Relaxed structures: P4/mbm Mo3B2(100) on P-3m1 BaMg2As2(10-11)

6 cells of Mo3B2(100) on 3 of BaMg2As2(10-11), with [01-2] along [2-1-1-3]; the film is strained by +3.6% and −1.4% in the plane and −0.6% along its normal. The learned potential PET-MAD placed the film on the substrate, for up to three pairs of terminations. DFT then relaxed up to 6 Å on each side of the interface, with the rest of the substrate held and the rest of the film rigid, and the same atoms of each slab alone.

The strained slab of P4/mbm Mo3B2(100) alone (48 B and 72 Mo atoms), relaxed in r2SCAN+rVV10:
120
Lattice="2.234 8.6433 0 -13.4041 0 0 0 0 24" pbc="T T F"
B -9.889 2.573 6.503
B -3.187 2.573 6.503
B -11.378 5.454 6.503
B -4.676 5.454 6.503
B -6.166 8.335 6.503
B 0.537 8.335 6.503
Mo -7.796 1.874 6.842
Mo -1.094 1.874 6.842
Mo -9.285 4.755 6.842
Mo -2.583 4.755 6.842
Mo -10.775 7.636 6.842
Mo -4.073 7.636 6.842
Mo -10.33 0.492 7.545
Mo -3.627 0.492 7.545
Mo -11.819 3.373 7.545
Mo -5.117 3.373 7.545
Mo -6.606 6.254 7.545
Mo 0.096 6.254 7.545
B -12.543 1.126 7.882
B -5.841 1.126 7.882
B -7.33 4.007 7.882
B -0.628 4.007 7.882
B -8.82 6.888 7.882
B -2.118 6.888 7.882
Mo -7.855 0.003 8.668
Mo -1.153 0.003 8.668
Mo -9.344 2.884 8.668
Mo -2.642 2.884 8.668
Mo -10.834 5.766 8.668
Mo -4.132 5.766 8.668
B -11.389 1.748 9.218
B -4.687 1.748 9.218
B -6.177 4.629 9.218
B 0.525 4.629 9.218
B -7.666 7.51 9.218
B -0.964 7.51 9.218
Mo -6.905 2.381 9.683
Mo -0.203 2.381 9.683
Mo -8.394 5.262 9.683
Mo -1.692 5.262 9.683
Mo -9.884 8.143 9.683
Mo -3.182 8.143 9.683
Mo -9.549 0.92 10.592
Mo -2.847 0.92 10.592
Mo -11.038 3.801 10.592
Mo -4.336 3.801 10.592
Mo -5.825 6.682 10.592
Mo 0.877 6.682 10.592
B -7.287 0.31 10.941
B -0.585 0.31 10.941
B -8.776 3.191 10.941
B -2.074 3.191 10.941
B -10.266 6.072 10.941
B -3.563 6.072 10.941
Mo -11.97 1.433 11.61
Mo -5.268 1.433 11.61
Mo -6.758 4.314 11.61
Mo -0.056 4.314 11.61
Mo -8.247 7.195 11.61
Mo -1.545 7.195 11.61
B -9.951 2.552 12.281
B -3.249 2.552 12.281
B -11.441 5.434 12.281
B -4.739 5.434 12.281
B -6.228 8.315 12.281
B 0.474 8.315 12.281
Mo -7.715 1.923 12.637
Mo -1.013 1.923 12.637
Mo -9.205 4.804 12.637
Mo -2.503 4.804 12.637
Mo -10.694 7.685 12.637
Mo -3.992 7.685 12.637
Mo -10.331 0.481 13.554
Mo -3.629 0.481 13.554
Mo -11.82 3.362 13.554
Mo -5.119 3.362 13.554
Mo -6.608 6.243 13.554
Mo 0.094 6.243 13.554
B -12.551 1.117 13.906
B -5.849 1.117 13.906
B -7.339 3.998 13.906
B -0.636 3.998 13.906
B -8.828 6.879 13.906
B -2.126 6.879 13.906
Mo -9.36 2.873 14.583
Mo -2.658 2.873 14.583
Mo -10.85 5.754 14.583
Mo -4.148 5.754 14.583
Mo -5.637 8.636 14.583
Mo 1.065 8.636 14.583
B -11.343 1.781 15.294
B -4.641 1.781 15.294
B -6.131 4.662 15.294
B 0.571 4.662 15.294
B -7.62 7.543 15.294
B -0.918 7.543 15.294
Mo -6.868 2.415 15.667
Mo -0.166 2.415 15.667
Mo -8.357 5.296 15.667
Mo -1.655 5.296 15.667
Mo -9.846 8.178 15.667
Mo -3.144 8.178 15.667
Mo -9.489 0.952 16.433
Mo -2.787 0.952 16.433
Mo -10.978 3.833 16.433
Mo -4.276 3.833 16.433
Mo -5.766 6.714 16.433
Mo 0.936 6.714 16.433
B -7.243 0.366 16.808
B -0.54 0.366 16.808
B -8.732 3.247 16.808
B -2.03 3.247 16.808
B -10.221 6.128 16.808
B -3.519 6.128 16.808
Mo -12.087 1.374 17.476
Mo -5.385 1.374 17.476
Mo -6.874 4.255 17.476
Mo -0.172 4.255 17.476
Mo -8.363 7.136 17.476
Mo -1.661 7.136 17.476
